Relaxed surfaces of Pt4TiZnAl8Ni6 (P4mm)

Miller indices refer to the conventional cell with roughly a = 4.0 Å, c = 31.7 Å. A slab's termination, or an adsorbate's site, needn't be the most stable one. Unless it was free, the lattice is the bulk crystal's, which may come from another functional.

A (1 1 10) slab (64 Al, 48 Ni, 32 Pt, 8 Ti and 8 Zn atoms), relaxed in RPBE with the first 80 atoms held:
160
Lattice="5.8116 0 0 0 43.2409 0 0 0 22.2442" pbc="T T F"
Al 0 15.781 9.518
Al 2.906 15.764 9.502
Ni 1.453 13.711 9.601
Ni 4.359 13.711 9.601
Pt 1.453 18.018 9.585
Pt 4.359 18.018 9.585
Al 0 11.649 9.692
Al 2.906 11.644 9.687
Ni 1.453 9.58 9.776
Ni 4.359 9.58 9.776
Ti 0 20.401 9.786
Zn 2.906 20.368 9.756
Al 0 7.518 9.867
Al 2.906 7.522 9.871
Pt 1.453 22.737 9.944
Pt 4.359 22.737 9.944
Al 0 3.394 10.048
Al 2.906 3.395 10.05
Ni 1.453 5.461 9.962
Ni 4.359 5.461 9.962
Ni 1.453 1.329 10.136
Ni 4.359 1.329 10.136
Ti 0 25.06 10.09
Zn 2.906 25.097 10.123
Al 0 42.512 10.231
Al 2.906 42.508 10.228
Pt 1.453 27.454 10.301
Pt 4.359 27.454 10.301
Ni 1.453 40.448 10.321
Ni 4.359 40.448 10.321
Al 0 29.697 10.374
Al 2.906 29.714 10.389
Al 0 38.384 10.409
Al 2.906 38.384 10.409
Pt 1.453 31.976 10.48
Pt 4.359 31.976 10.48
Ni 1.453 36.319 10.497
Ni 4.359 36.319 10.497
Al 0 34.254 10.585
Al 2.906 34.26 10.59
Al 0 13.811 11.654
Al 2.906 13.829 11.67
Pt 1.453 16.065 11.737
Pt 4.359 16.065 11.737
Al 0 9.691 11.839
Al 2.906 9.696 11.844
Ni 1.453 11.758 11.753
Ni 4.359 11.758 11.753
Ni 1.453 7.627 11.928
Ni 4.359 7.627 11.928
Zn 0 18.416 11.908
Ti 2.906 18.448 11.937
Al 0 5.569 12.023
Al 2.906 5.565 12.019
Ni 1.453 3.508 12.114
Ni 4.359 3.508 12.114
Pt 1.453 20.785 12.096
Pt 4.359 20.785 12.096
Al 0 1.443 12.202
Al 2.906 1.441 12.2
Ti 2.906 23.107 12.242
Zn 0 23.144 12.275
Ni 1.453 42.617 12.288
Ni 4.359 42.617 12.288
Al 0 40.556 12.38
Al 2.906 40.56 12.383
Pt 1.453 25.502 12.453
Pt 4.359 25.502 12.453
Al 2.906 27.745 12.526
Al 0 27.761 12.541
Ni 1.453 38.496 12.472
Ni 4.359 38.496 12.472
Pt 1.453 30.023 12.632
Pt 4.359 30.023 12.632
Ni 1.453 34.367 12.649
Ni 4.359 34.367 12.649
Al 0 36.432 12.561
Al 2.906 36.431 12.561
Al 0 32.307 12.742
Al 2.906 32.301 12.737
Al 0 18.001 7.306
Al 0 13.736 7.45
Al 2.906 18.053 7.355
Al 2.906 13.717 7.467
Ni 1.441 15.855 7.534
Ni 4.371 15.855 7.534
Zn 0 22.595 7.502
Al 0 9.533 7.632
Al 2.906 9.537 7.627
Pt 1.444 20.279 7.557
Pt 4.368 20.279 7.557
Ni 1.45 11.624 7.715
Ni 4.362 11.624 7.715
Al 0 5.383 7.815
Al 2.906 5.387 7.816
Ti 2.906 22.639 7.767
Zn 0 27.379 7.813
Ni 1.455 7.463 7.902
Ni 4.357 7.463 7.902
Pt 1.434 25.038 7.891
Pt 4.378 25.038 7.891
Al 0 1.26 7.993
Al 2.906 1.257 7.991
Ti 2.906 27.319 8.037
Ni 1.455 3.328 8.084
Ni 4.356 3.328 8.084
Al 0 31.938 8.112
Al 2.906 31.902 8.141
Al 0 40.391 8.169
Al 2.906 40.388 8.169
Pt 1.451 29.717 8.25
Pt 4.36 29.717 8.25
Al 0 36.307 8.293
Al 2.906 36.314 8.289
Ni 1.454 42.45 8.262
Ni 4.358 42.45 8.262
Pt 1.457 34.128 8.426
Pt 4.355 34.128 8.426
Ni 1.451 38.346 8.442
Ni 4.36 38.346 8.442
Ni 1.444 9.736 13.806
Ni 4.367 9.736 13.806
Pt 1.456 13.937 13.8
Pt 4.356 13.937 13.8
Ni 1.457 5.63 13.988
Ni 4.355 5.63 13.988
Al 0 11.794 13.952
Al 2.906 11.761 13.974
Ti 0 16.305 13.996
Al 0 7.688 14.08
Al 2.906 7.696 14.076
Pt 1.474 18.569 14.147
Pt 4.338 18.569 14.147
Ni 1.453 1.51 14.166
Ni 4.359 1.51 14.166
Al 0 3.581 14.257
Al 2.906 3.578 14.26
Zn 2.906 16.235 14.256
Ti 0 20.946 14.285
Ni 1.449 40.614 14.349
Ni 4.363 40.614 14.349
Al 0 42.694 14.436
Al 2.906 42.689 14.435
Zn 2.906 20.986 14.55
Pt 1.463 23.29 14.485
Pt 4.349 23.29 14.485
Ni 1.459 36.449 14.539
Ni 4.353 36.449 14.539
Al 0 38.537 14.618
Al 2.906 38.547 14.621
Al 0 25.48 14.727
Pt 1.457 27.761 14.684
Pt 4.354 27.761 14.684
Ni 1.455 32.196 14.712
Ni 4.357 32.196 14.712
Al 2.906 25.522 14.785
Al 0 34.341 14.785
Al 2.906 34.333 14.786
Al 0 30.047 14.929
Al 2.906 30.026 14.935

A (1 1 10) slab with C added as an adsorbate (64 Al, 1 C, 48 Ni, 32 Pt, 8 Ti and 8 Zn atoms), relaxed in RPBE with the first 80 atoms held:
161
Lattice="5.8116 0 0 0 43.2409 0 0 0 22.2442" pbc="T T F"
Al 0 30.047 6.066
Al 2.906 30.026 6.059
Al 2.906 25.522 6.209
Al 0 34.341 6.209
Al 2.906 34.333 6.208
Al 0 25.48 6.267
Pt 1.457 27.761 6.31
Pt 4.354 27.761 6.31
Ni 1.455 32.196 6.282
Ni 4.357 32.196 6.282
Zn 2.906 20.986 6.445
Al 0 38.537 6.376
Al 2.906 38.547 6.373
Pt 1.463 23.29 6.509
Pt 4.349 23.29 6.509
Ni 1.459 36.449 6.455
Ni 4.353 36.449 6.455
Ni 1.449 40.614 6.645
Ni 4.363 40.614 6.645
Al 0 42.694 6.558
Al 2.906 42.689 6.559
Al 0 3.581 6.737
Al 2.906 3.578 6.734
Zn 2.906 16.235 6.738
Ti 0 20.946 6.709
Ni 1.453 1.51 6.828
Ni 4.359 1.51 6.828
Pt 1.474 18.569 6.847
Pt 4.338 18.569 6.847
Al 0 7.688 6.914
Al 2.906 7.696 6.918
Ni 1.457 5.63 7.006
Ni 4.355 5.63 7.006
Al 0 11.794 7.042
Al 2.906 11.761 7.02
Ti 0 16.305 6.998
Ni 1.444 9.736 7.188
Ni 4.367 9.736 7.188
Pt 1.456 13.937 7.194
Pt 4.356 13.937 7.194
Al 0 32.307 8.252
Al 2.906 32.301 8.257
Ni 1.453 34.367 8.345
Ni 4.359 34.367 8.345
Pt 1.453 30.023 8.362
Pt 4.359 30.023 8.362
Al 0 36.432 8.433
Al 2.906 36.431 8.433
Pt 1.453 25.502 8.542
Pt 4.359 25.502 8.542
Al 2.906 27.745 8.468
Al 0 27.761 8.453
Ni 1.453 38.496 8.522
Ni 4.359 38.496 8.522
Al 0 40.556 8.614
Al 2.906 40.56 8.611
Zn 0 23.144 8.719
Ni 1.453 42.617 8.706
Ni 4.359 42.617 8.706
Al 0 1.443 8.793
Al 2.906 1.441 8.794
Ti 2.906 23.107 8.752
Ni 1.453 3.508 8.88
Ni 4.359 3.508 8.88
Pt 1.453 20.785 8.898
Pt 4.359 20.785 8.898
Al 0 5.569 8.972
Al 2.906 5.565 8.975
Ni 1.453 7.627 9.066
Ni 4.359 7.627 9.066
Zn 0 18.416 9.086
Ti 2.906 18.448 9.057
Al 0 9.691 9.155
Al 2.906 9.696 9.151
Ni 1.453 11.758 9.241
Ni 4.359 11.758 9.241
Al 0 13.811 9.34
Al 2.906 13.829 9.325
Pt 1.453 16.065 9.257
Pt 4.359 16.065 9.257
Pt 1.45 32.056 10.444
Pt 4.362 32.056 10.444
Al 0 34.319 10.445
Al 2.906 34.317 10.44
Ni 1.452 36.385 10.494
Ni 4.359 36.385 10.494
Al 0 29.764 10.631
Al 0 38.447 10.59
Al 2.906 38.445 10.592
Ni 1.453 40.512 10.648
Ni 4.359 40.512 10.648
Pt 1.454 27.525 10.684
Pt 4.357 27.525 10.684
Al 2.906 29.798 10.651
Ni 1.453 1.406 10.819
Ni 4.359 1.406 10.819
Al 0 42.576 10.773
Al 2.906 42.575 10.771
Al 0 3.469 10.949
Al 2.906 3.469 10.949
Zn 2.906 25.125 10.894
Ni 1.451 5.547 10.998
Ni 4.36 5.547 10.998
Pt 1.439 22.771 11.031
Pt 4.373 22.771 11.031
Ti 0 25.11 10.968
Al 0 7.614 11.141
Al 2.906 7.611 11.134
Ni 1.459 9.695 11.198
Ni 4.352 9.695 11.198
Zn 2.906 20.423 11.247
Al 0 11.738 11.297
Al 2.906 11.758 11.318
Ti 0 20.468 11.308
Ni 1.428 13.812 11.357
Ni 4.384 13.812 11.357
Al 2.906 15.87 11.441
Pt 1.451 18.092 11.396
Pt 4.36 18.092 11.396
Al 0 15.914 11.552
Pt 1.457 34.201 12.589
Pt 4.354 34.201 12.589
Ni 1.451 38.425 12.556
Ni 4.361 38.425 12.556
Al 0 36.387 12.704
Al 2.906 36.395 12.709
Ni 1.455 42.533 12.732
Ni 4.356 42.533 12.732
Pt 1.447 29.807 12.761
Pt 4.364 29.807 12.761
Al 2.906 31.986 12.841
Al 0 40.47 12.812
Al 2.906 40.466 12.812
Ni 1.454 3.419 12.906
Ni 4.358 3.419 12.906
Ti 2.906 27.413 12.946
Al 0 32.022 12.872
Al 0 1.345 12.981
Al 2.906 1.344 12.982
Ni 1.459 7.565 13.097
Ni 4.353 7.565 13.097
Pt 1.437 25.126 13.144
Pt 4.375 25.126 13.144
Al 0 5.479 13.159
Al 2.906 5.478 13.16
Ti 2.906 22.729 13.208
Zn 0 27.47 13.178
Ni 1.424 11.747 13.281
Ni 4.388 11.747 13.281
Al 0 9.63 13.352
Al 2.906 9.654 13.355
Al 2.906 13.766 13.489
Al 0 13.874 13.542
Pt 1.433 20.38 13.502
Pt 4.378 20.38 13.502
Zn 0 22.722 13.504
Ni 1.72 15.99 13.553
Ni 4.092 15.99 13.553
Al 2.906 18.23 13.643
Al 0 18.092 13.71
C 0 15.99 13.968

A (1 1 10) slab with C added as an adsorbate (64 Al, 1 C, 48 Ni, 32 Pt, 8 Ti and 8 Zn atoms), relaxed in RPBE with the first 80 atoms held:
161
Lattice="5.8116 0 0 0 43.2409 0 0 0 22.2442" pbc="T T F"
Al 0 18.001 6.056
Al 2.906 18.053 6.105
Al 0 13.736 6.2
Al 2.906 13.717 6.217
Ni 1.441 15.855 6.284
Ni 4.371 15.855 6.284
Pt 1.444 20.279 6.307
Pt 4.368 20.279 6.307
Zn 0 22.595 6.252
Al 0 9.533 6.382
Al 2.906 9.537 6.377
Ni 1.45 11.624 6.465
Ni 4.362 11.624 6.465
Ti 2.906 22.639 6.517
Al 0 5.383 6.565
Al 2.906 5.387 6.566
Pt 1.434 25.038 6.641
Pt 4.378 25.038 6.641
Zn 0 27.379 6.563
Al 0 1.26 6.743
Al 2.906 1.257 6.741
Ni 1.455 7.463 6.652
Ni 4.357 7.463 6.652
Ni 1.455 3.328 6.834
Ni 4.356 3.328 6.834
Ti 2.906 27.319 6.787
Al 0 31.938 6.862
Al 2.906 31.902 6.891
Al 0 40.391 6.919
Al 2.906 40.388 6.919
Pt 1.451 29.717 7
Pt 4.36 29.717 7
Al 0 36.307 7.043
Al 2.906 36.314 7.039
Ni 1.454 42.45 7.012
Ni 4.358 42.45 7.012
Pt 1.457 34.128 7.176
Pt 4.355 34.128 7.176
Ni 1.451 38.346 7.192
Ni 4.36 38.346 7.192
Al 0 15.781 8.268
Al 2.906 15.764 8.252
Pt 1.453 18.018 8.335
Pt 4.359 18.018 8.335
Al 0 11.649 8.442
Al 2.906 11.644 8.437
Ni 1.453 13.711 8.351
Ni 4.359 13.711 8.351
Ni 1.453 9.58 8.526
Ni 4.359 9.58 8.526
Ti 0 20.401 8.536
Zn 2.906 20.368 8.506
Al 0 7.518 8.617
Al 2.906 7.522 8.621
Ni 1.453 5.461 8.712
Ni 4.359 5.461 8.712
Pt 1.453 22.737 8.694
Pt 4.359 22.737 8.694
Al 0 3.394 8.798
Al 2.906 3.395 8.8
Ti 0 25.06 8.84
Ni 1.453 1.329 8.886
Ni 4.359 1.329 8.886
Zn 2.906 25.097 8.873
Al 0 42.512 8.981
Al 2.906 42.508 8.978
Pt 1.453 27.454 9.051
Pt 4.359 27.454 9.051
Al 0 29.697 9.124
Al 2.906 29.714 9.139
Ni 1.453 40.448 9.071
Ni 4.359 40.448 9.071
Pt 1.453 31.976 9.23
Pt 4.359 31.976 9.23
Ni 1.453 36.319 9.247
Ni 4.359 36.319 9.247
Al 0 38.384 9.159
Al 2.906 38.384 9.159
Al 0 34.254 9.335
Al 2.906 34.26 9.34
Al 2.906 13.791 10.435
Ni 1.465 11.683 10.482
Ni 4.347 11.683 10.482
Al 0 13.754 10.452
Pt 1.453 16.023 10.466
Pt 4.359 16.023 10.466
Al 0 9.633 10.591
Al 2.906 9.622 10.601
Ni 1.452 7.561 10.651
Ni 4.36 7.561 10.651
Zn 0 18.409 10.675
Ni 1.452 3.428 10.826
Ni 4.359 3.428 10.826
Al 0 5.498 10.781
Al 2.906 5.498 10.779
Ti 2.906 18.402 10.753
Pt 1.469 20.755 10.827
Pt 4.343 20.755 10.827
Al 0 1.363 10.956
Al 2.906 1.364 10.956
Zn 0 23.116 11.032
Ni 1.455 42.524 11.003
Ni 4.357 42.524 11.003
Ti 2.906 23.055 11.102
Al 0 40.453 11.145
Al 2.906 40.453 11.145
Pt 1.451 25.456 11.189
Pt 4.36 25.456 11.189
Ni 1.454 38.362 11.208
Ni 4.358 38.362 11.208
Al 2.906 27.627 11.338
Pt 1.451 29.891 11.323
Pt 4.36 29.891 11.323
Al 0 36.309 11.306
Al 2.906 36.298 11.324
Al 0 27.648 11.369
Al 2.906 32.156 11.409
Ni 1.428 34.22 11.351
Ni 4.384 34.22 11.351
Al 0 32.126 11.578
Ni 1.442 9.659 12.558
Ni 4.369 9.659 12.558
Pt 1.458 13.869 12.563
Pt 4.354 13.869 12.563
Ni 1.455 5.545 12.74
Ni 4.356 5.545 12.74
Al 0 11.719 12.693
Al 2.906 11.686 12.716
Ti 0 16.239 12.732
Al 0 7.608 12.817
Al 2.906 7.617 12.812
Ni 1.452 1.412 12.913
Ni 4.36 1.412 12.913
Pt 1.472 18.5 12.938
Pt 4.339 18.5 12.938
Al 0 3.49 12.988
Al 2.906 3.488 12.989
Zn 2.906 16.159 13.006
Ti 0 20.866 13.012
Ni 1.453 40.498 13.105
Ni 4.359 40.498 13.105
Al 0 42.589 13.162
Al 2.906 42.588 13.163
Zn 2.906 20.901 13.313
Pt 1.454 23.213 13.284
Pt 4.357 23.213 13.284
Ni 1.428 36.305 13.289
Ni 4.383 36.305 13.289
Al 0 38.423 13.359
Al 2.906 38.411 13.353
Al 0 25.391 13.507
Pt 1.449 27.668 13.514
Pt 4.363 27.668 13.514
Ni 1.726 32.054 13.532
Ni 4.086 32.054 13.532
Al 0 34.186 13.542
Al 2.906 34.282 13.489
Al 2.906 25.435 13.562
Al 2.906 29.838 13.68
Al 0 29.948 13.677
C 0 32.066 13.932

A (1 1 10) slab (64 Al, 48 Ni, 32 Pt, 8 Ti and 8 Zn atoms), relaxed in RPBE with the first 80 atoms held:
160
Lattice="5.8116 0 0 0 43.2409 0 0 0 22.2442" pbc="T T F"
Al 0 18.001 6.056
Al 2.906 18.053 6.105
Al 0 13.736 6.2
Al 2.906 13.717 6.217
Ni 1.441 15.855 6.284
Ni 4.371 15.855 6.284
Pt 1.444 20.279 6.307
Pt 4.368 20.279 6.307
Zn 0 22.595 6.252
Al 0 9.533 6.382
Al 2.906 9.537 6.377
Ni 1.45 11.624 6.465
Ni 4.362 11.624 6.465
Ti 2.906 22.639 6.517
Al 0 5.383 6.565
Al 2.906 5.387 6.566
Pt 1.434 25.038 6.641
Pt 4.378 25.038 6.641
Zn 0 27.379 6.563
Al 0 1.26 6.743
Al 2.906 1.257 6.741
Ni 1.455 7.463 6.652
Ni 4.357 7.463 6.652
Ni 1.455 3.328 6.834
Ni 4.356 3.328 6.834
Ti 2.906 27.319 6.787
Al 0 31.938 6.862
Al 2.906 31.902 6.891
Al 0 40.391 6.919
Al 2.906 40.388 6.919
Pt 1.451 29.717 7
Pt 4.36 29.717 7
Al 0 36.307 7.043
Al 2.906 36.314 7.039
Ni 1.454 42.45 7.012
Ni 4.358 42.45 7.012
Pt 1.457 34.128 7.176
Pt 4.355 34.128 7.176
Ni 1.451 38.346 7.192
Ni 4.36 38.346 7.192
Al 0 15.781 8.268
Al 2.906 15.764 8.252
Pt 1.453 18.018 8.335
Pt 4.359 18.018 8.335
Al 0 11.649 8.442
Al 2.906 11.644 8.437
Ni 1.453 13.711 8.351
Ni 4.359 13.711 8.351
Ni 1.453 9.58 8.526
Ni 4.359 9.58 8.526
Ti 0 20.401 8.536
Zn 2.906 20.368 8.506
Al 0 7.518 8.617
Al 2.906 7.522 8.621
Ni 1.453 5.461 8.712
Ni 4.359 5.461 8.712
Pt 1.453 22.737 8.694
Pt 4.359 22.737 8.694
Al 0 3.394 8.798
Al 2.906 3.395 8.8
Ti 0 25.06 8.84
Ni 1.453 1.329 8.886
Ni 4.359 1.329 8.886
Zn 2.906 25.097 8.873
Al 0 42.512 8.981
Al 2.906 42.508 8.978
Pt 1.453 27.454 9.051
Pt 4.359 27.454 9.051
Al 0 29.697 9.124
Al 2.906 29.714 9.139
Ni 1.453 40.448 9.071
Ni 4.359 40.448 9.071
Pt 1.453 31.976 9.23
Pt 4.359 31.976 9.23
Ni 1.453 36.319 9.247
Ni 4.359 36.319 9.247
Al 0 38.384 9.159
Al 2.906 38.384 9.159
Al 0 34.254 9.335
Al 2.906 34.26 9.34
Al 2.906 13.792 10.435
Ni 1.465 11.685 10.482
Ni 4.347 11.685 10.482
Al 0 13.755 10.453
Pt 1.452 16.023 10.467
Pt 4.359 16.023 10.467
Al 0 9.635 10.591
Al 2.906 9.625 10.602
Ni 1.451 7.563 10.651
Ni 4.36 7.563 10.651
Zn 0 18.407 10.674
Ni 1.453 3.431 10.826
Ni 4.359 3.431 10.826
Al 0 5.5 10.78
Al 2.906 5.501 10.778
Ti 2.906 18.401 10.752
Pt 1.469 20.753 10.828
Pt 4.343 20.753 10.828
Al 0 1.367 10.955
Al 2.906 1.367 10.956
Zn 0 23.112 11.032
Ni 1.455 42.531 11.004
Ni 4.357 42.531 11.004
Ti 2.906 23.054 11.106
Al 0 40.463 11.142
Al 2.906 40.463 11.144
Pt 1.451 25.451 11.175
Pt 4.361 25.451 11.175
Ni 1.452 38.379 11.191
Ni 4.359 38.379 11.191
Al 2.906 27.637 11.328
Pt 1.453 29.902 11.324
Pt 4.359 29.902 11.324
Al 0 36.303 11.325
Al 2.906 36.305 11.325
Al 0 27.657 11.371
Ni 1.453 34.211 11.353
Ni 4.359 34.211 11.353
Al 0 32.148 11.495
Al 2.906 32.15 11.498
Ni 1.442 9.663 12.558
Ni 4.37 9.663 12.558
Pt 1.458 13.874 12.563
Pt 4.353 13.874 12.563
Ni 1.456 5.55 12.738
Ni 4.355 5.55 12.738
Al 0 11.724 12.693
Al 2.906 11.69 12.716
Ti 0 16.242 12.734
Al 0 7.612 12.817
Al 2.906 7.622 12.812
Ni 1.452 1.418 12.912
Ni 4.359 1.418 12.912
Pt 1.472 18.506 12.935
Pt 4.34 18.506 12.935
Al 0 3.496 12.987
Al 2.906 3.494 12.989
Zn 2.906 16.164 13.011
Ti 0 20.876 13.014
Ni 1.449 40.508 13.102
Ni 4.362 40.508 13.102
Al 0 42.597 13.164
Al 2.906 42.592 13.164
Zn 2.906 20.913 13.315
Pt 1.453 23.227 13.286
Pt 4.359 23.227 13.286
Ni 1.456 36.33 13.291
Ni 4.355 36.33 13.291
Al 0 38.426 13.345
Al 2.906 38.434 13.348
Al 0 25.417 13.493
Pt 1.461 27.685 13.494
Pt 4.351 27.685 13.494
Ni 1.448 32.086 13.469
Ni 4.364 32.086 13.469
Al 0 34.227 13.506
Al 2.906 34.222 13.504
Al 2.906 25.448 13.552
Al 2.906 29.943 13.688
Al 0 29.958 13.685

A (1 1 10) slab (64 Al, 48 Ni, 32 Pt, 8 Ti and 8 Zn atoms), relaxed in RPBE with the first 80 atoms held:
160
Lattice="5.8116 0 0 0 43.2409 0 0 0 22.2442" pbc="T T F"
Al 0 30.047 6.066
Al 2.906 30.026 6.059
Al 2.906 25.522 6.209
Al 0 34.341 6.209
Al 2.906 34.333 6.208
Al 0 25.48 6.267
Pt 1.457 27.761 6.31
Pt 4.354 27.761 6.31
Ni 1.455 32.196 6.282
Ni 4.357 32.196 6.282
Zn 2.906 20.986 6.445
Al 0 38.537 6.376
Al 2.906 38.547 6.373
Pt 1.463 23.29 6.509
Pt 4.349 23.29 6.509
Ni 1.459 36.449 6.455
Ni 4.353 36.449 6.455
Ni 1.449 40.614 6.645
Ni 4.363 40.614 6.645
Al 0 42.694 6.558
Al 2.906 42.689 6.559
Al 0 3.581 6.737
Al 2.906 3.578 6.734
Zn 2.906 16.235 6.738
Ti 0 20.946 6.709
Ni 1.453 1.51 6.828
Ni 4.359 1.51 6.828
Pt 1.474 18.569 6.847
Pt 4.338 18.569 6.847
Al 0 7.688 6.914
Al 2.906 7.696 6.918
Ni 1.457 5.63 7.006
Ni 4.355 5.63 7.006
Al 0 11.794 7.042
Al 2.906 11.761 7.02
Ti 0 16.305 6.998
Ni 1.444 9.736 7.188
Ni 4.367 9.736 7.188
Pt 1.456 13.937 7.194
Pt 4.356 13.937 7.194
Al 0 32.307 8.252
Al 2.906 32.301 8.257
Ni 1.453 34.367 8.345
Ni 4.359 34.367 8.345
Pt 1.453 30.023 8.362
Pt 4.359 30.023 8.362
Al 0 36.432 8.433
Al 2.906 36.431 8.433
Pt 1.453 25.502 8.542
Pt 4.359 25.502 8.542
Al 2.906 27.745 8.468
Al 0 27.761 8.453
Ni 1.453 38.496 8.522
Ni 4.359 38.496 8.522
Al 0 40.556 8.614
Al 2.906 40.56 8.611
Zn 0 23.144 8.719
Ni 1.453 42.617 8.706
Ni 4.359 42.617 8.706
Al 0 1.443 8.793
Al 2.906 1.441 8.794
Ti 2.906 23.107 8.752
Ni 1.453 3.508 8.88
Ni 4.359 3.508 8.88
Pt 1.453 20.785 8.898
Pt 4.359 20.785 8.898
Al 0 5.569 8.972
Al 2.906 5.565 8.975
Ni 1.453 7.627 9.066
Ni 4.359 7.627 9.066
Zn 0 18.416 9.086
Ti 2.906 18.448 9.057
Al 0 9.691 9.155
Al 2.906 9.696 9.151
Ni 1.453 11.758 9.241
Ni 4.359 11.758 9.241
Al 0 13.811 9.34
Al 2.906 13.829 9.325
Pt 1.453 16.065 9.257
Pt 4.359 16.065 9.257
Pt 1.45 32.054 10.445
Pt 4.362 32.054 10.445
Al 0 34.317 10.445
Al 2.906 34.315 10.44
Ni 1.452 36.382 10.493
Ni 4.36 36.382 10.493
Al 0 29.763 10.634
Al 0 38.444 10.59
Al 2.906 38.442 10.592
Ni 1.453 40.508 10.647
Ni 4.359 40.508 10.647
Pt 1.455 27.526 10.684
Pt 4.357 27.526 10.684
Al 2.906 29.798 10.653
Ni 1.452 1.402 10.82
Ni 4.359 1.402 10.82
Al 0 42.572 10.772
Al 2.906 42.571 10.77
Al 0 3.464 10.948
Al 2.906 3.464 10.948
Zn 2.906 25.128 10.898
Ni 1.452 5.538 10.997
Ni 4.359 5.538 10.997
Pt 1.438 22.776 11.03
Pt 4.374 22.776 11.03
Ti 0 25.109 10.969
Al 0 7.601 11.137
Al 2.906 7.601 11.134
Ni 1.456 9.678 11.182
Ni 4.356 9.678 11.182
Zn 2.906 20.415 11.234
Al 0 11.745 11.317
Al 2.906 11.749 11.316
Ti 0 20.469 11.304
Ni 1.452 13.822 11.365
Ni 4.359 13.822 11.365
Pt 1.451 18.09 11.385
Pt 4.36 18.09 11.385
Al 0 15.899 11.473
Al 2.906 15.886 11.532
Pt 1.457 34.195 12.589
Pt 4.355 34.195 12.589
Ni 1.45 38.42 12.556
Ni 4.361 38.42 12.556
Al 0 36.381 12.705
Al 2.906 36.389 12.709
Ni 1.456 42.527 12.731
Ni 4.356 42.527 12.731
Pt 1.448 29.799 12.763
Pt 4.364 29.799 12.763
Al 2.906 31.98 12.844
Al 0 40.464 12.812
Al 2.906 40.461 12.811
Ni 1.454 3.41 12.905
Ni 4.357 3.41 12.905
Al 0 32.015 12.876
Al 0 1.338 12.982
Al 2.906 1.337 12.983
Ti 2.906 27.396 12.955
Ni 1.455 7.553 13.093
Ni 4.357 7.553 13.093
Pt 1.434 25.111 13.148
Pt 4.377 25.111 13.148
Al 0 5.468 13.159
Al 2.906 5.47 13.158
Ti 2.906 22.719 13.207
Zn 0 27.461 13.177
Al 0 9.624 13.34
Al 2.906 9.628 13.346
Ni 1.453 11.718 13.282
Ni 4.359 11.718 13.282
Al 0 13.822 13.53
Al 2.906 13.809 13.51
Ni 1.42 15.942 13.478
Ni 4.391 15.942 13.478
Pt 1.455 20.347 13.478
Pt 4.357 20.347 13.478
Zn 0 22.673 13.5
Al 2.906 18.115 13.642
Al 0 18.082 13.706
